Relaxed structures: ScW2Al4

In ScW2Al4, every W atom was replaced by V, Nb or Mo. Each began in the structure of ScW2Al4, and the atoms and the lattice relaxed within its symmetry.

ScW2Al4 (I4/mmm), relaxed in WC (Quantum ESPRESSO):
{"group": "I4/mmm", "cell": {"a": 6.584, "c": 5.287}, "sites": [["Al", "8h", 0.1969, 0.1969, 0.5], ["Sc", "2a", 0, 0, 0], ["W", "4d", 0, 0.5, 0.25]]}

ScW2Al4 (I4/mmm), relaxed in MS1 (VASP):
{"group": "I4/mmm", "cell": {"a": 6.605, "c": 5.299}, "sites": [["Al", "8h", 0.1964, 0.1964, 0.5], ["Sc", "2a", 0, 0, 0], ["W", "4d", 0, 0.5, 0.25]]}

ScW2Al4 (I4/mmm), relaxed in MS2 (VASP):
{"group": "I4/mmm", "cell": {"a": 6.585, "c": 5.27}, "sites": [["Al", "8h", 0.1963, 0.1963, 0.5], ["Sc", "2a", 0, 0, 0], ["W", "4d", 0, 0.5, 0.25]]}

ScW2Al4 (I4/mmm), relaxed in HSE06 (our DFT code):
{"group": "I4/mmm", "cell": {"a": 6.593, "c": 5.291}, "sites": [["Al", "8h", 0.1958, 0.1958, 0.5], ["Sc", "2a", 0, 0, 0], ["W", "4d", 0, 0.5, 0.25]]}

ScV2Al4 (I4/mmm), relaxed in PBEsol (our DFT code):
{"group": "I4/mmm", "cell": {"a": 6.557, "c": 5.102}, "sites": [["Al", "8h", 0.1988, 0.1988, 0.5], ["Sc", "2a", 0, 0, 0], ["V", "4d", 0, 0.5, 0.25]]}

ScV2Al4 (I4/mmm), relaxed in WC (Quantum ESPRESSO):
{"group": "I4/mmm", "cell": {"a": 6.556, "c": 5.101}, "sites": [["Al", "8h", 0.1988, 0.1988, 0.5], ["Sc", "2a", 0, 0, 0], ["V", "4d", 0, 0.5, 0.25]]}

ScV2Al4 (I4/mmm), relaxed in MS2 (VASP):
{"group": "I4/mmm", "cell": {"a": 6.574, "c": 5.138}, "sites": [["Al", "8h", 0.1987, 0.1987, 0.5], ["Sc", "2a", 0, 0, 0], ["V", "4d", 0, 0.5, 0.25]]}

ScV2Al4 (I4/mmm), relaxed in HSE06 (our DFT code):
{"group": "I4/mmm", "cell": {"a": 6.561, "c": 5.124}, "sites": [["Al", "8h", 0.1992, 0.1992, 0.5], ["Sc", "2a", 0, 0, 0], ["V", "4d", 0, 0.5, 0.25]]}

ScNb2Al4 (I4/mmm), relaxed in WC (Quantum ESPRESSO):
{"group": "I4/mmm", "cell": {"a": 6.738, "c": 5.411}, "sites": [["Al", "8h", 0.1974, 0.1974, 0.5], ["Nb", "4d", 0, 0.5, 0.25], ["Sc", "2a", 0, 0, 0]]}

ScNb2Al4 (I4/mmm), relaxed in MS2 (VASP):
{"group": "I4/mmm", "cell": {"a": 6.743, "c": 5.481}, "sites": [["Al", "8h", 0.1971, 0.1971, 0.5], ["Nb", "4d", 0, 0.5, 0.25], ["Sc", "2a", 0, 0, 0]]}

ScNb2Al4 (I4/mmm), relaxed in HSE06 (our DFT code):
{"group": "I4/mmm", "cell": {"a": 6.738, "c": 5.466}, "sites": [["Al", "8h", 0.198, 0.198, 0.5], ["Nb", "4d", 0, 0.5, 0.25], ["Sc", "2a", 0, 0, 0]]}

ScMo2Al4 (I4/mmm), relaxed in WC (Quantum ESPRESSO):
{"group": "I4/mmm", "cell": {"a": 6.58, "c": 5.279}, "sites": [["Al", "8h", 0.1972, 0.1972, 0.5], ["Mo", "4d", 0, 0.5, 0.25], ["Sc", "2a", 0, 0, 0]]}

ScMo2Al4 (I4/mmm), relaxed in MS1 (VASP):
{"group": "I4/mmm", "cell": {"a": 6.612, "c": 5.315}, "sites": [["Al", "8h", 0.1966, 0.1966, 0.5], ["Mo", "4d", 0, 0.5, 0.25], ["Sc", "2a", 0, 0, 0]]}

ScMo2Al4 (I4/mmm), relaxed in MS2 (VASP):
{"group": "I4/mmm", "cell": {"a": 6.595, "c": 5.304}, "sites": [["Al", "8h", 0.1965, 0.1965, 0.5], ["Mo", "4d", 0, 0.5, 0.25], ["Sc", "2a", 0, 0, 0]]}

ScNb2Al4 (I4/mmm), held on the lattice of ScW2Al4, relaxed in r2SCAN (our DFT code):
{"group": "I4/mmm", "cell": {"a": 6.604, "c": 5.291}, "sites": [["Al", "8h", 0.1959, 0.1959, 0.5], ["Nb", "4d", 0, 0.5, 0.25], ["Sc", "2a", 0, 0, 0]]}

ScNb2Al4 (I4/mmm), held on the lattice of ScW2Al4, relaxed in PBEsol (our DFT code):
{"group": "I4/mmm", "cell": {"a": 6.581, "c": 5.279}, "sites": [["Al", "8h", 0.1966, 0.1966, 0.5], ["Nb", "4d", 0, 0.5, 0.25], ["Sc", "2a", 0, 0, 0]]}

ScNb2Al4 (I4/mmm), held on the lattice of ScW2Al4, relaxed in WC (Quantum ESPRESSO):
{"group": "I4/mmm", "cell": {"a": 6.584, "c": 5.287}, "sites": [["Al", "8h", 0.1965, 0.1965, 0.5], ["Nb", "4d", 0, 0.5, 0.25], ["Sc", "2a", 0, 0, 0]]}

ScNb2Al4 (I4/mmm), held on the lattice of ScW2Al4, relaxed in MS2 (VASP):
{"group": "I4/mmm", "cell": {"a": 6.585, "c": 5.271}, "sites": [["Al", "8h", 0.196, 0.196, 0.5], ["Nb", "4d", 0, 0.5, 0.25], ["Sc", "2a", 0, 0, 0]]}

ScNb2Al4 (I4/mmm), held on the lattice of ScW2Al4, relaxed in HSE06 (our DFT code):
{"group": "I4/mmm", "cell": {"a": 6.593, "c": 5.291}, "sites": [["Al", "8h", 0.1971, 0.1971, 0.5], ["Nb", "4d", 0, 0.5, 0.25], ["Sc", "2a", 0, 0, 0]]}
